Relaxed structures from a DFT study of these cases:
- MoO2Cl2 adsorbed on a full inhibitor layer of butanoic acid (bound by nPrCOOH + NH2* → C4H7O2* + NH3; 4.3 per nm²) on amorphous Si3N4 with 4.3 NH2 and 4.3 NH per nm²
- the reaction N-H* + MoO2Cl2 → N-MoO2Cl* + HCl at a full inhibitor layer of butanoic acid (bound by nPrCOOH + NH2* → C4H7O2* + NH3; 4.3 per nm²) on amorphous Si3N4 with 4.3 NH2 and 4.3 NH per nm²
- the reaction [C4H7O2]* + MoO2Cl2 → Cl* + [C4H7O2]MoO2Cl at a full inhibitor layer of butanoic acid (bound by nPrCOOH + NH2* → C4H7O2* + NH3; 4.3 per nm²) on amorphous Si3N4 with 4.3 NH2 and 4.3 NH per nm²
- MoO2Cl2 adsorbed on a full inhibitor layer of butanoic acid (bound by nPrCOOH + NH2* → C4H7O2* + NH3; 4.3 per nm²), less one molecule per cell, on amorphous Si3N4 with 4.3 NH2 and 4.3 NH per nm²
- the reaction N-H* + MoO2Cl2 → N-MoO2Cl* + HCl at a full inhibitor layer of butanoic acid (bound by nPrCOOH + NH2* → C4H7O2* + NH3; 4.3 per nm²), less one molecule per cell, on amorphous Si3N4 with 4.3 NH2 and 4.3 NH per nm²
- the reaction [C4H7O2]* + MoO2Cl2 → Cl* + [C4H7O2]MoO2Cl at a full inhibitor layer of butanoic acid (bound by nPrCOOH + NH2* → C4H7O2* + NH3; 4.3 per nm²), less one molecule per cell, on amorphous Si3N4 with 4.3 NH2 and 4.3 NH per nm²

They can include metastable forms and reference structures, such as a clean host or a free molecule. Learned potentials proposed many of the starting structures, and made any amorphous part.

A slab (C20Cl2H53MoN41O12Si31), relaxed in r2SCAN+rVV10 with the first 39 atoms held:
160
Lattice="10.7284 0 0 0.5929 10.8538 0 0 0 27.5" pbc="T T F"
H 2.188 4.547 6
H 5.754 2.33 6.18
H 10.494 4.261 6.169
H 3.997 7.335 6.398
H 6.981 8.052 6.417
H 3.483 2.948 6.589
H 6.258 10.457 6.727
H 5.228 4.859 6.786
Si 1.007 4.577 6.898
H 1.956 8.568 7.009
H 10.335 1.802 7.178
N 3.734 6.919 7.282
Si 5.192 1.868 7.478
N 3.711 2.662 7.536
N 8.811 6.255 7.483
H 2.967 10.382 7.474
N 5.474 0.144 7.553
H 8.732 0.884 7.605
H 11.187 8.916 7.608
N 0.959 6.191 7.706
Si 7.428 7.49 7.714
N 8.138 0.096 7.828
Si 4.791 5.75 7.882
Si 2.231 7.385 7.867
N 10.335 8.554 8.019
N 1.193 3.546 8.275
Si 10.277 6.88 8.401
N 3.258 10.443 8.433
Si 10.619 2.415 8.501
N 6.178 6.616 8.522
Si 6.697 0.455 8.707
N 6.376 2.136 8.839
Si 2.889 3.427 8.774
Si 9.291 9.658 8.783
Si 8.696 4.95 8.914
N 7.897 8.588 8.904
N 9.094 3.269 8.985
N 3.942 4.813 9.137
N 2.371 7.853 9.543
Si 2.265 0.796 9.619
N 0.541 1.141 9.569
Si 3.488 9.261 9.635
Si 7.494 3.034 9.838
N 9.799 5.957 9.784
N 7.271 4.743 9.884
N 3.097 2.258 9.988
N 4.98 8.638 10.022
Si 6.637 8.924 10.036
Si 6.416 6.199 10.216
N 7.104 10.535 10.338
N 9.645 10.516 10.326
Si 3.927 5.086 10.828
N 3.407 10.555 10.818
Si 10.517 0.283 10.908
Si 1.974 7.054 11.084
N 7.02 7.595 11.097
N 5 6.288 11.23
N 2.288 5.329 11.258
Si 10.004 5.747 11.448
N 7.781 2.474 11.464
Si 8.411 10.347 11.527
Si 3.665 2.456 11.616
N 4.652 3.8 11.634
Si 4.726 7.939 11.645
N 11.11 7.05 11.712
N 0.932 9.701 11.667
N 10.475 4.107 11.836
N 3.034 7.989 12.127
N 4.737 1.271 12.22
N 10.493 1.371 12.28
Si 9.411 2.751 12.284
Si 1.421 4.227 12.306
Si 4.375 10.713 12.276
Si 10.605 8.545 12.367
N 8.942 8.858 12.375
Si 6.446 1.756 12.541
N 2.197 2.704 12.513
N 8.703 6.021 12.502
Si 7.907 7.497 12.531
H 4.944 4.097 12.562
N 5.252 9.284 12.62
Si 2.165 9.353 12.812
N 7.354 0.38 12.896
Si 1.29 1.407 13.21
N 2.911 10.828 13.312
H 8.798 5.536 13.406
H 5.749 9.277 13.504
O 6.271 2.9 13.753
O 1.259 4.895 13.833
H 7.875 10.718 13.769
O 9.016 2.817 13.889
O 7.002 7.389 13.919
N 0.911 8.58 13.87
H 1.201 7.635 14.117
O 3.403 5.331 14.355
C 2.248 5.209 14.693
O 0.914 1.747 14.802
C 5.926 2.509 15.017
C 9.052 3.564 14.993
O 9.095 4.777 14.976
O 10.105 10.562 14.983
C 7.017 8.115 15.068
O 7.152 9.314 15.054
O 5.787 1.346 15.297
O 3.007 2.341 15.386
H 4.988 4.3 15.579
C 1.915 1.958 15.713
O 9.76 7.896 15.664
H 6.706 4.288 15.836
Mo 10.775 9.246 15.798
C 5.807 3.674 15.953
H 1.038 6.295 16.034
H 9.756 1.96 16.138
C 1.686 5.41 16.068
H 5.845 6.75 16.143
C 9.006 2.744 16.245
H 0.983 4.59 16.242
H 7.572 6.489 16.241
H 8.059 2.191 16.251
C 6.803 7.269 16.281
Cl 2.344 9.006 16.319
H 3.447 6.281 16.902
H 5.506 9.653 17.002
C 1.496 1.728 17.138
H 0.58 1.143 17.174
H 3.257 4.565 17.22
C 2.716 5.513 17.169
C 5.579 3.256 17.398
H 3.541 1.133 17.489
H 1.24 2.725 17.522
H 4.575 2.838 17.469
C 9.182 3.565 17.511
H 10.156 4.061 17.489
H 8.456 4.381 17.507
H 6.252 2.43 17.647
C 6.849 8.048 17.588
H 7.758 8.655 17.601
C 5.627 8.93 17.811
H 4.716 8.328 17.869
C 2.59 1.111 18.023
Cl 10.44 9.845 18.009
H 2.352 0.057 18.179
H 5.123 5.247 18.159
C 5.748 4.388 18.404
H 6.778 4.742 18.448
H 6.942 7.331 18.408
C 2.081 5.835 18.514
H 1.564 6.797 18.481
H 5.713 9.489 18.746
H 9.805 1.95 18.823
H 8.075 2.249 18.838
C 9.05 2.737 18.78
H 1.35 5.073 18.8
H 2.981 2.869 19.236
H 2.832 5.885 19.304
C 2.715 1.816 19.367
H 5.476 4.054 19.408
H 9.164 3.362 19.668
H 1.773 1.781 19.92
H 3.484 1.352 19.987

A slab (C20Cl2H53MoN41O12Si31), relaxed in r2SCAN+rVV10 with the first 39 atoms held:
160
Lattice="10.7284 0 0 0.5929 10.8538 0 0 0 27.5" pbc="T T F"
H 2.188 4.547 6
H 5.754 2.33 6.18
H 10.494 4.261 6.169
H 3.997 7.335 6.398
H 6.981 8.052 6.417
H 3.483 2.948 6.589
H 6.258 10.457 6.727
H 5.228 4.859 6.786
Si 1.007 4.577 6.898
H 1.956 8.568 7.009
H 10.335 1.802 7.178
N 3.734 6.919 7.282
Si 5.192 1.868 7.478
N 3.711 2.662 7.536
N 8.811 6.255 7.483
H 2.967 10.382 7.474
N 5.474 0.144 7.553
H 8.732 0.884 7.605
H 11.187 8.916 7.608
N 0.959 6.191 7.706
Si 7.428 7.49 7.714
N 8.138 0.096 7.828
Si 4.791 5.75 7.882
Si 2.231 7.385 7.867
N 10.335 8.554 8.019
N 1.193 3.546 8.275
Si 10.277 6.88 8.401
N 3.258 10.443 8.433
Si 10.619 2.415 8.501
N 6.178 6.616 8.522
Si 6.697 0.455 8.707
N 6.376 2.136 8.839
Si 2.889 3.427 8.774
Si 9.291 9.658 8.783
Si 8.696 4.95 8.914
N 7.897 8.588 8.904
N 9.094 3.269 8.985
N 3.942 4.813 9.137
N 2.371 7.853 9.543
Si 2.262 0.796 9.619
N 0.539 1.139 9.567
Si 3.485 9.262 9.635
Si 7.492 3.036 9.838
N 9.805 5.953 9.786
N 7.27 4.744 9.882
N 3.089 2.26 9.989
N 4.977 8.642 10.025
Si 6.634 8.924 10.032
Si 6.415 6.199 10.215
N 7.107 10.533 10.333
N 9.649 10.51 10.323
Si 3.928 5.086 10.829
N 3.399 10.554 10.819
Si 10.517 0.282 10.908
Si 1.975 7.056 11.09
N 7.019 7.597 11.091
N 4.999 6.291 11.229
N 2.29 5.331 11.266
N 7.779 2.479 11.465
Si 10.009 5.748 11.452
Si 8.416 10.334 11.519
Si 3.666 2.458 11.613
N 4.657 3.8 11.636
Si 4.726 7.941 11.647
N 0.385 7.049 11.728
N 0.93 9.703 11.678
N 10.486 4.114 11.866
N 3.034 7.991 12.135
N 4.739 1.267 12.191
N 10.494 1.375 12.275
Si 9.411 2.753 12.288
Si 1.432 4.234 12.329
Si 4.374 10.716 12.272
Si 10.609 8.544 12.383
N 8.946 8.848 12.373
Si 6.445 1.741 12.526
N 2.207 2.706 12.53
N 8.695 6.015 12.489
Si 7.905 7.492 12.521
H 4.919 4.105 12.572
N 5.253 9.288 12.621
Si 2.166 9.36 12.819
N 7.358 0.369 12.879
Si 1.289 1.41 13.212
N 2.914 10.836 13.314
H 8.775 5.526 13.393
H 5.731 9.278 13.514
O 6.259 2.838 13.787
H 7.875 10.707 13.752
O 9 2.817 13.889
O 1.318 4.907 13.869
O 6.98 7.377 13.895
N 0.916 8.603 13.893
O 3.508 5.257 14.25
H 1.193 7.661 14.165
C 2.368 5.226 14.652
O 0.854 1.753 14.79
O 9.98 10.555 14.917
C 5.844 2.311 14.975
C 8.977 3.578 14.981
O 9.004 4.79 14.957
O 5.656 1.127 15.102
C 7.017 8.072 15.062
O 7.214 9.262 15.082
O 2.929 2.295 15.476
C 1.799 1.984 15.748
O 9.784 7.879 15.653
H 4.757 3.867 15.819
Mo 10.692 9.306 15.793
H 6.481 4.074 15.974
H 1.073 6.225 16.003
C 5.681 3.332 16.055
C 1.921 5.531 16.052
H 5.781 6.71 16.068
H 9.706 2.035 16.186
H 8.001 2.162 16.203
C 8.907 2.774 16.241
H 7.497 6.4 16.198
C 6.748 7.199 16.246
H 1.48 4.605 16.439
Cl 2.24 9.368 16.397
H 3.428 6.957 16.555
H 3.84 5.308 16.959
C 3.022 6.03 16.964
H 5.669 9.706 17.003
C 1.266 1.853 17.145
H 0.548 1.032 17.179
H 4.792 1.954 17.4
C 5.615 2.665 17.421
H 0.69 2.76 17.357
C 8.977 3.63 17.497
H 9.881 4.248 17.454
H 8.152 4.348 17.49
H 6.51 2.056 17.563
C 6.79 7.935 17.578
H 4.683 8.438 17.747
H 7.753 8.446 17.662
C 5.656 8.935 17.775
H 2.982 0.829 17.905
Cl 10.172 9.919 17.966
C 2.345 1.668 18.198
H 2.979 2.556 18.216
C 2.524 6.255 18.383
H 1.733 7.008 18.408
H 6.766 7.186 18.376
C 5.462 3.633 18.585
H 4.508 4.162 18.552
H 6.251 4.39 18.593
H 5.744 9.43 18.745
H 9.762 2.088 18.817
C 8.954 2.82 18.787
H 2.12 5.331 18.809
H 8.022 2.266 18.898
H 3.328 6.598 19.036
H 5.506 3.102 19.538
H 1.122 0.529 19.579
C 1.758 1.418 19.579
H 9.058 3.473 19.656
H 1.151 2.264 19.914
H 2.549 1.265 20.315

A slab (C20Cl2H53MoN41O12Si31), relaxed in r2SCAN+rVV10 with the first 39 atoms held:
160
Lattice="10.7284 0 0 0.5929 10.8538 0 0 0 27.5" pbc="T T F"
H 2.188 4.547 6
H 5.754 2.33 6.18
H 10.494 4.261 6.169
H 3.997 7.335 6.398
H 6.981 8.052 6.417
H 3.483 2.948 6.589
H 6.258 10.457 6.727
H 5.228 4.859 6.786
Si 1.007 4.577 6.898
H 1.956 8.568 7.009
H 10.335 1.802 7.178
N 3.734 6.919 7.282
Si 5.192 1.868 7.478
N 3.711 2.662 7.536
N 8.811 6.255 7.483
H 2.967 10.382 7.474
N 5.474 0.144 7.553
H 8.732 0.884 7.605
H 11.187 8.916 7.608
N 0.959 6.191 7.706
Si 7.428 7.49 7.714
N 8.138 0.096 7.828
Si 4.791 5.75 7.882
Si 2.231 7.385 7.867
N 10.335 8.554 8.019
N 1.193 3.546 8.275
Si 10.277 6.88 8.401
N 3.258 10.443 8.433
Si 10.619 2.415 8.501
N 6.178 6.616 8.522
Si 6.697 0.455 8.707
N 6.376 2.136 8.839
Si 2.889 3.427 8.774
Si 9.291 9.658 8.783
Si 8.696 4.95 8.914
N 7.897 8.588 8.904
N 9.094 3.269 8.985
N 3.942 4.813 9.137
N 2.371 7.853 9.543
Si 2.269 0.798 9.611
N 0.545 1.136 9.553
Si 3.491 9.262 9.635
Si 7.493 3.033 9.832
N 9.798 5.964 9.792
N 7.271 4.741 9.886
N 3.092 2.263 9.988
N 4.984 8.639 10.026
Si 6.645 8.918 10.046
Si 6.423 6.202 10.218
N 7.109 10.533 10.341
N 9.646 10.507 10.325
Si 3.927 5.102 10.827
N 3.424 10.566 10.805
Si 10.531 0.256 10.883
Si 1.966 7.074 11.105
N 7.052 7.584 11.091
N 5.004 6.298 11.237
N 2.294 5.343 11.292
N 7.782 2.46 11.452
Si 10.001 5.754 11.459
Si 8.417 10.339 11.531
Si 3.678 2.461 11.605
N 4.657 3.81 11.621
Si 4.708 7.95 11.646
N 0.972 9.673 11.611
N 10.48 4.101 11.816
N 11.109 7.051 11.756
N 3.031 8.001 12.137
N 4.753 1.277 12.198
N 10.499 1.357 12.244
Si 9.417 2.741 12.255
Si 1.417 4.222 12.305
Si 4.394 10.716 12.251
Si 10.626 8.568 12.387
N 8.952 8.858 12.388
Si 6.459 1.743 12.529
N 2.22 2.711 12.524
H 5.014 4.094 12.527
N 8.697 6.01 12.52
Si 7.908 7.496 12.546
N 5.289 9.293 12.592
Si 2.165 9.365 12.843
N 7.368 0.376 12.91
Si 1.285 1.404 13.167
N 2.936 10.85 13.295
H 8.79 5.529 13.423
H 5.585 9.219 13.56
O 6.279 2.888 13.745
O 9.013 2.803 13.849
H 7.825 10.68 13.758
O 1.179 4.794 13.874
O 6.989 7.401 13.927
N 0.886 8.757 13.89
O 3.113 5.692 14.496
O 0.875 1.753 14.73
C 1.982 5.292 14.784
C 5.785 2.538 14.97
C 8.996 3.479 14.996
H 3.492 6.976 15.046
O 9.016 4.69 15.053
C 7.035 8.11 15.093
O 7.117 9.313 15.09
O 5.495 1.398 15.234
O 9.549 7.664 15.412
Cl 3.77 8.281 15.431
H 4.877 4.346 15.528
Mo 10.712 8.883 15.556
O 9.876 10.354 15.602
C 1.86 1.801 15.691
O 2.66 2.698 15.725
H 6.603 4.317 15.759
C 5.699 3.717 15.894
H 9.689 1.797 16.031
H 2.467 10.615 15.963
H 7.991 1.991 16.097
C 1.358 5.335 16.141
H 0.606 6.133 16.135
C 8.925 2.562 16.177
H 0.761 4.425 16.222
H 7.607 6.404 16.16
H 5.908 6.812 16.296
C 6.917 7.238 16.306
C 1.78 0.636 16.618
H 0.76 0.602 17.019
H 3.076 4.67 17.193
H 3.808 0.774 17.262
C 5.482 3.325 17.348
C 2.328 5.457 17.3
H 2.854 6.413 17.253
H 5.906 9.684 17.304
H 4.498 2.868 17.436
C 9.048 3.245 17.525
H 8.124 8.534 17.511
H 6.2 2.546 17.621
H 9.986 3.803 17.566
H 8.26 3.992 17.632
C 7.192 7.971 17.614
Cl 0.963 8.635 17.605
C 2.829 0.595 17.714
H 4.921 5.31 18.053
C 6.077 8.911 18.052
H 3.445 10.435 18.12
H 5.139 8.366 18.194
C 5.608 4.502 18.309
H 6.614 4.925 18.3
H 2.522 2.613 18.446
H 7.368 7.221 18.39
H 9.803 1.512 18.59
C 1.623 5.319 18.643
H 8.055 1.679 18.659
C 8.992 2.241 18.668
H 1.147 4.341 18.741
C 2.56 1.593 18.831
H 0.849 6.078 18.764
H 6.329 9.399 18.996
H 1.605 1.384 19.322
H 5.388 4.191 19.332
H 2.331 5.425 19.467
H 3.341 1.555 19.592
H 9.08 2.736 19.637

A slab (C20ClH52MoN41O12Si31), relaxed in r2SCAN+rVV10 with the first 39 atoms held:
158
Lattice="10.7284 0 0 0.5929 10.8538 0 0 0 27.5" pbc="T T F"
H 2.188 4.547 6
H 5.754 2.33 6.18
H 10.494 4.261 6.169
H 3.997 7.335 6.398
H 6.981 8.052 6.417
H 3.483 2.948 6.589
H 6.258 10.457 6.727
H 5.228 4.859 6.786
Si 1.007 4.577 6.898
H 1.956 8.568 7.009
H 10.335 1.802 7.178
N 3.734 6.919 7.282
Si 5.192 1.868 7.478
N 3.711 2.662 7.536
N 8.811 6.255 7.483
H 2.967 10.382 7.474
N 5.474 0.144 7.553
H 8.732 0.884 7.605
H 11.187 8.916 7.608
N 0.959 6.191 7.706
Si 7.428 7.49 7.714
N 8.138 0.096 7.828
Si 4.791 5.75 7.882
Si 2.231 7.385 7.867
N 10.335 8.554 8.019
N 1.193 3.546 8.275
Si 10.277 6.88 8.401
N 3.258 10.443 8.433
Si 10.619 2.415 8.501
N 6.178 6.616 8.522
Si 6.697 0.455 8.707
N 6.376 2.136 8.839
Si 2.889 3.427 8.774
Si 9.291 9.658 8.783
Si 8.696 4.95 8.914
N 7.897 8.588 8.904
N 9.094 3.269 8.985
N 3.942 4.813 9.137
N 2.371 7.853 9.543
Si 2.267 0.797 9.613
N 0.542 1.138 9.555
Si 3.487 9.26 9.635
Si 7.493 3.034 9.834
N 9.801 5.958 9.79
N 7.27 4.742 9.884
N 3.092 2.261 9.988
N 4.978 8.637 10.026
Si 6.637 8.919 10.037
Si 6.416 6.2 10.216
N 7.103 10.532 10.34
N 9.638 10.514 10.323
Si 3.926 5.097 10.828
N 3.41 10.561 10.813
Si 10.52 0.268 10.883
Si 1.971 7.066 11.1
N 7.042 7.587 11.085
N 5.002 6.297 11.234
N 2.292 5.34 11.272
N 7.782 2.466 11.457
Si 10.013 5.746 11.458
Si 8.411 10.338 11.526
Si 3.672 2.462 11.608
N 4.656 3.807 11.629
N 0.955 9.676 11.597
N 11.11 7.054 11.738
Si 4.713 7.946 11.653
N 10.491 4.104 11.843
N 3.027 8.006 12.141
N 4.746 1.272 12.197
N 10.493 1.358 12.252
Si 9.418 2.749 12.27
Si 1.434 4.241 12.335
Si 4.382 10.717 12.26
Si 10.62 8.559 12.369
N 8.947 8.854 12.385
Si 6.452 1.745 12.525
N 2.218 2.71 12.528
N 8.705 6.005 12.512
Si 7.912 7.484 12.524
H 4.955 4.106 12.554
N 5.259 9.291 12.613
Si 2.146 9.375 12.812
N 7.359 0.372 12.901
Si 1.281 1.412 13.176
N 2.921 10.842 13.306
H 8.809 5.535 13.42
H 5.784 9.305 13.481
O 6.276 2.865 13.758
H 7.85 10.7 13.766
O 9.004 2.811 13.863
O 1.266 4.898 13.857
O 6.958 7.359 13.88
N 0.876 8.754 13.884
O 3.388 5.422 14.383
O 0.873 1.762 14.74
C 2.236 5.261 14.717
C 5.806 2.477 14.979
C 9.073 3.501 15.005
O 9.113 4.71 15.046
C 6.898 8.071 15.026
O 7.012 9.276 15.03
O 5.508 1.332 15.213
O 9.47 7.67 15.441
Mo 10.652 8.879 15.519
H 4.955 4.288 15.59
O 9.834 10.361 15.587
C 1.851 1.824 15.707
O 2.689 2.684 15.71
H 6.676 4.202 15.815
C 5.756 3.624 15.938
H 9.556 1.685 15.965
H 5.634 6.743 16.041
C 1.672 5.436 16.095
H 0.948 6.256 16.059
H 2.488 10.661 16.077
C 9.022 2.603 16.205
H 7.344 6.406 16.196
C 6.61 7.216 16.217
H 7.978 2.281 16.307
H 1.053 4.557 16.283
C 1.722 0.706 16.684
H 5.441 9.676 16.92
H 0.675 0.653 17
H 3.259 6.546 17.022
H 3.434 4.805 17.083
C 2.709 5.614 17.184
C 5.545 3.196 17.384
H 10.596 3.371 17.44
H 3.696 0.852 17.477
H 4.507 2.888 17.507
C 9.511 3.235 17.497
C 6.643 7.982 17.531
Cl 1.101 8.658 17.457
H 6.145 2.305 17.59
H 9.091 4.239 17.604
H 7.579 8.547 17.579
H 4.515 8.381 17.698
C 5.464 8.928 17.712
C 2.679 0.745 17.86
H 5.3 5.199 18.195
H 6.946 4.585 18.291
H 6.67 7.258 18.35
H 2.42 2.831 18.359
C 5.894 4.3 18.372
H 3.226 10.631 18.363
H 9.583 1.367 18.602
C 2.107 5.587 18.583
C 9.177 2.377 18.709
H 1.405 6.405 18.738
H 5.527 9.454 18.667
C 2.361 1.858 18.846
H 8.096 2.28 18.835
H 1.562 4.657 18.758
H 1.354 1.746 19.257
H 2.885 5.661 19.347
H 5.713 3.981 19.401
H 9.584 2.807 19.626
H 3.064 1.862 19.68

A slab (C20H53N41O10Si31), relaxed in r2SCAN+rVV10 with the first 39 atoms held:
155
Lattice="10.7284 0 0 0.5929 10.8538 0 0 0 27.5" pbc="T T F"
H 2.188 4.547 6
H 5.754 2.33 6.18
H 10.494 4.261 6.169
H 3.997 7.335 6.398
H 6.981 8.052 6.417
H 3.483 2.948 6.589
H 6.258 10.457 6.727
H 5.228 4.859 6.786
Si 1.007 4.577 6.898
H 1.956 8.568 7.009
H 10.335 1.802 7.178
N 3.734 6.919 7.282
Si 5.192 1.868 7.478
N 3.711 2.662 7.536
N 8.811 6.255 7.483
H 2.967 10.382 7.474
N 5.474 0.144 7.553
H 8.732 0.884 7.605
H 11.187 8.916 7.608
N 0.959 6.191 7.706
Si 7.428 7.49 7.714
N 8.138 0.096 7.828
Si 4.791 5.75 7.882
Si 2.231 7.385 7.867
N 10.335 8.554 8.019
N 1.193 3.546 8.275
Si 10.277 6.88 8.401
N 3.258 10.443 8.433
Si 10.619 2.415 8.501
N 6.178 6.616 8.522
Si 6.697 0.455 8.707
N 6.376 2.136 8.839
Si 2.889 3.427 8.774
Si 9.291 9.658 8.783
Si 8.696 4.95 8.914
N 7.897 8.588 8.904
N 9.094 3.269 8.985
N 3.942 4.813 9.137
N 2.371 7.853 9.543
Si 2.269 0.8 9.611
N 0.548 1.143 9.556
Si 3.479 9.262 9.637
Si 7.493 3.035 9.838
N 9.803 5.954 9.789
N 7.269 4.742 9.883
N 3.085 2.27 9.997
N 4.978 8.648 10.029
Si 6.636 8.923 10.032
Si 6.415 6.198 10.215
N 7.107 10.533 10.335
N 9.646 10.54 10.304
Si 3.92 5.091 10.829
N 3.42 10.566 10.805
Si 10.53 0.266 10.884
Si 1.962 7.066 11.106
N 7.019 7.593 11.088
N 4.998 6.29 11.227
N 2.287 5.332 11.279
N 7.775 2.481 11.475
Si 10.012 5.759 11.46
Si 8.429 10.338 11.504
Si 3.669 2.459 11.616
N 4.652 3.807 11.643
Si 4.709 7.939 11.637
N 0.965 9.684 11.599
N 11.107 7.055 11.749
N 10.482 4.111 11.864
N 3.036 7.996 12.137
N 4.753 1.266 12.175
Si 4.387 10.711 12.248
N 10.495 1.364 12.253
Si 9.419 2.747 12.278
Si 1.429 4.233 12.342
N 8.965 8.857 12.322
Si 10.638 8.576 12.417
Si 6.455 1.721 12.521
N 8.69 6.027 12.497
Si 7.928 7.519 12.501
N 2.221 2.705 12.565
H 4.927 4.12 12.571
N 5.275 9.28 12.614
Si 2.142 9.363 12.825
N 7.383 0.363 12.887
Si 1.282 1.386 13.189
N 2.945 10.836 13.297
H 8.721 5.512 13.387
H 5.505 9.18 13.593
H 7.891 10.654 13.731
O 6.259 2.778 13.819
O 9.033 2.804 13.896
O 1.263 4.917 13.87
O 7.05 7.482 13.931
N 0.865 8.81 13.864
O 3.415 5.409 14.291
C 2.254 5.388 14.637
H 0.961 8.112 14.587
O 0.833 1.713 14.745
C 5.662 2.329 14.953
C 8.95 3.55 14.987
O 8.837 4.761 14.975
O 5.349 1.169 15.098
C 7.227 8.178 15.074
O 7.758 9.263 15.117
H 9.402 0.789 15.535
H 4.517 3.919 15.642
H 2.239 10.385 15.662
H 7.712 1.117 15.795
C 1.664 1.616 15.828
H 6.229 4.17 15.847
H 0.733 6.27 15.833
C 5.441 3.418 15.955
C 1.738 5.856 15.969
H 5.664 7.105 16.006
H 2.833 7.708 16.103
C 8.705 1.282 16.215
O 2.292 2.569 16.209
C 9.018 2.771 16.275
C 6.663 7.469 16.269
H 7.269 6.563 16.41
C 1.63 0.261 16.473
H 10.04 2.926 16.645
H 1.592 4.938 16.552
C 2.663 6.808 16.708
H 3.64 6.331 16.819
H 0.639 0.155 16.93
H 3.695 0.277 17.015
H 8.372 3.292 16.988
H 6.078 9.255 17.298
H 4.632 2.051 17.376
C 5.306 2.906 17.381
C 2.743 0.011 17.481
C 6.654 8.349 17.51
H 9.236 10.419 17.527
C 8.762 0.647 17.598
H 6.276 2.539 17.731
H 7.673 8.687 17.709
H 3.376 9.789 17.672
H 3.76 4.262 18.027
H 1.137 7.7 17.968
H 9.711 0.856 18.101
C 2.095 7.182 18.069
H 7.966 1.027 18.245
C 4.772 3.974 18.321
H 5.395 4.871 18.304
H 2.524 1.829 18.643
H 5.072 7.293 18.56
H 2.767 7.836 18.626
H 1.925 6.289 18.676
C 6.093 7.639 18.732
C 2.559 0.75 18.799
H 6.696 6.766 18.994
H 1.628 0.448 19.286
H 4.732 3.615 19.352
H 3.378 0.536 19.489
H 6.079 8.302 19.599

A slab (C16ClH46N41O8Si31), relaxed in r2SCAN+rVV10 with the first 39 atoms held:
143
Lattice="10.7284 0 0 0.5929 10.8538 0 0 0 27.5" pbc="T T F"
H 2.188 4.547 6
H 5.754 2.33 6.18
H 10.494 4.261 6.169
H 3.997 7.335 6.398
H 6.981 8.052 6.417
H 3.483 2.948 6.589
H 6.258 10.457 6.727
H 5.228 4.859 6.786
Si 1.007 4.577 6.898
H 1.956 8.568 7.009
H 10.335 1.802 7.178
N 3.734 6.919 7.282
Si 5.192 1.868 7.478
N 3.711 2.662 7.536
N 8.811 6.255 7.483
H 2.967 10.382 7.474
N 5.474 0.144 7.553
H 8.732 0.884 7.605
H 11.187 8.916 7.608
N 0.959 6.191 7.706
Si 7.428 7.49 7.714
N 8.138 0.096 7.828
Si 4.791 5.75 7.882
Si 2.231 7.385 7.867
N 10.335 8.554 8.019
N 1.193 3.546 8.275
Si 10.277 6.88 8.401
N 3.258 10.443 8.433
Si 10.619 2.415 8.501
N 6.178 6.616 8.522
Si 6.697 0.455 8.707
N 6.376 2.136 8.839
Si 2.889 3.427 8.774
Si 9.291 9.658 8.783
Si 8.696 4.95 8.914
N 7.897 8.588 8.904
N 9.094 3.269 8.985
N 3.942 4.813 9.137
N 2.371 7.853 9.543
Si 2.267 0.801 9.61
N 0.547 1.142 9.552
Si 3.476 9.264 9.638
Si 7.493 3.034 9.836
N 9.805 5.948 9.79
N 7.269 4.741 9.884
N 3.08 2.271 9.999
N 4.977 8.652 10.027
Si 6.636 8.925 10.031
Si 6.417 6.199 10.216
N 7.108 10.535 10.336
N 9.648 10.538 10.302
Si 3.918 5.093 10.825
N 3.416 10.569 10.804
Si 10.531 0.266 10.883
Si 1.961 7.069 11.108
N 7.013 7.598 11.09
N 5 6.287 11.232
N 2.288 5.332 11.285
N 7.774 2.478 11.472
Si 10.013 5.764 11.465
Si 8.433 10.334 11.502
Si 3.661 2.456 11.62
N 4.641 3.805 11.635
Si 4.713 7.943 11.631
N 0.966 9.687 11.606
N 11.104 7.062 11.736
N 10.489 4.124 11.899
N 3.04 7.991 12.142
N 4.75 1.263 12.176
N 10.494 1.366 12.246
Si 4.379 10.71 12.248
Si 9.42 2.744 12.285
N 8.966 8.857 12.316
Si 1.438 4.245 12.375
Si 10.64 8.576 12.421
Si 6.456 1.712 12.516
H 5.029 4.09 12.527
N 8.689 6.032 12.497
Si 7.927 7.524 12.503
N 2.215 2.702 12.572
N 5.274 9.282 12.616
Si 2.139 9.357 12.837
N 7.384 0.357 12.888
Si 1.275 1.379 13.198
N 2.946 10.83 13.305
H 8.679 5.498 13.376
H 5.423 9.166 13.61
H 7.922 10.661 13.741
O 6.246 2.793 13.79
O 9.034 2.788 13.898
O 7.023 7.486 13.917
N 0.866 8.792 13.867
Cl 1.479 5.115 14.266
H 0.97 8.056 14.553
O 0.787 1.651 14.746
C 5.59 2.397 14.917
O 8.628 4.733 14.94
C 8.835 3.537 14.976
C 7.141 8.219 15.044
O 5.319 1.239 15.127
O 7.841 9.198 15.136
H 4.294 3.934 15.447
H 9.329 0.776 15.582
H 7.628 1.115 15.714
H 5.995 4.344 15.655
H 5.305 7.414 15.734
C 1.622 1.578 15.833
C 5.258 3.551 15.811
H 2.194 10.353 15.893
O 2.379 2.469 16.101
C 8.587 1.28 16.204
C 6.278 7.693 16.155
C 8.9 2.77 16.267
H 6.728 6.748 16.485
C 1.442 0.311 16.611
H 9.922 2.925 16.643
H 0.385 0.234 16.885
H 5.745 9.626 16.904
H 8.249 3.292 16.973
H 4.477 2.287 17.343
C 5.121 3.163 17.276
C 6.136 8.684 17.301
H 3.389 0.333 17.493
H 8.996 10.436 17.528
C 8.531 0.663 17.595
H 6.101 2.872 17.669
H 3.541 4.558 17.732
H 7.128 8.918 17.692
C 2.355 0.188 17.821
H 5.159 5.197 18.03
H 4.256 7.884 18.039
C 4.538 4.301 18.097
H 9.441 0.867 18.167
H 7.691 1.064 18.17
H 2.879 10.018 18.196
C 5.243 8.162 18.416
H 2.107 2.197 18.602
C 2.021 1.164 18.942
H 5.675 7.277 18.888
H 4.454 4.032 19.152
H 5.103 8.917 19.191
H 1.001 1.009 19.305
H 2.695 1.032 19.79
